Relaxed crystal structures

PbCdS2 (Fd-3m), relaxed in r2SCAN+rVV10:
{"group": "Fd-3m", "origin": 2, "cell": {"a": 11.369}, "sites": [["Cd", "16c", 0, 0, 0], ["Pb", "16d", 0.5, 0.5, 0.5], ["S", "32e", 0.2411, 0.2411, 0.2411]]}

Pb5Cd3S8 (R-3m), relaxed in r2SCAN+rVV10:
{"group": "R-3m", "cell": {"a": 8.13, "c": 19.95}, "sites": [["Pb", "3a", 0, 0, 0], ["Pb", "3b", 0, 0, 0.5], ["Pb", "9e", 0.5, 0, 0], ["Cd", "9d", 0.5, 0, 0.5], ["S", "6c", 0, 0, 0.2413], ["S", "18h", 0.1606, 0.8394, 0.0894]]}

PbHgS2 (Fd-3m), relaxed in r2SCAN+rVV10:
{"group": "Fd-3m", "origin": 2, "cell": {"a": 11.42}, "sites": [["Hg", "16c", 0, 0, 0], ["Pb", "16d", 0.5, 0.5, 0.5], ["S", "32e", 0.243, 0.243, 0.243]]}

Pb3CdS4 (C2/m), relaxed in r2SCAN+rVV10:
{"group": "C2/m", "cell": {"a": 13.605, "b": 4.108, "c": 7.166, "beta": 100.36}, "sites": [["Cd", "2a", 0, 0, 0], ["Pb", "2d", 0, 0.5, 0.5], ["Pb", "4i", 0.2504, 0, 0.756], ["S", "4i", 0.1211, 0, 0.3533], ["S", "4i", 0.6144, 0, 0.8901]]}

Pb2CdS3 (Pnma), relaxed in r2SCAN+rVV10:
{"group": "Pnma", "cell": {"a": 8.921, "b": 4.126, "c": 16.618}, "sites": [["Cd", "4c", 0.1007, 0.25, 0.1134], ["Pb", "4c", 0.3791, 0.75, 0.2366], ["Pb", "4c", 0.3176, 0.75, 0.9492], ["S", "4c", 0.1682, 0.25, 0.2661], ["S", "4c", 0.3675, 0.25, 0.0635], ["S", "4c", 0.941, 0.75, 0.0973]]}

Pb2CdS3 (C2/m), relaxed in r2SCAN+rVV10:
{"group": "C2/m", "cell": {"a": 14.186, "b": 8.173, "c": 9.961, "beta": 90.14}, "sites": [["Cd", "4g", 0, 0.2463, 0], ["Cd", "4i", 0.0809, 0, 0.3308], ["Pb", "4i", 0.7523, 0, 0.0005], ["Pb", "4i", 0.4182, 0, 0.6694], ["Pb", "8j", 0.3352, 0.2523, 0.3308], ["S", "4i", 0.9297, 0, 0.1597], ["S", "4i", 0.2407, 0, 0.4905], ["S", "4i", 0.5755, 0, 0.8488], ["S", "8j", 0.155, 0.2388, 0.1662], ["S", "4h", 0, 0.2279, 0.5]]}

Pb2CdS3 (P21/m), relaxed in r2SCAN+rVV10:
{"group": "P2_1/m", "cell": {"a": 7.094, "b": 4.077, "c": 9.978, "beta": 90.2}, "sites": [["Cd", "2e", 0.9194, 0.75, 0.8387], ["Pb", "2e", 0.5872, 0.75, 0.1605], ["Pb", "2e", 0.2462, 0.75, 0.4991], ["S", "2e", 0.2236, 0.75, 0.0068], ["S", "2e", 0.9326, 0.75, 0.3177], ["S", "2e", 0.6012, 0.75, 0.6758]]}
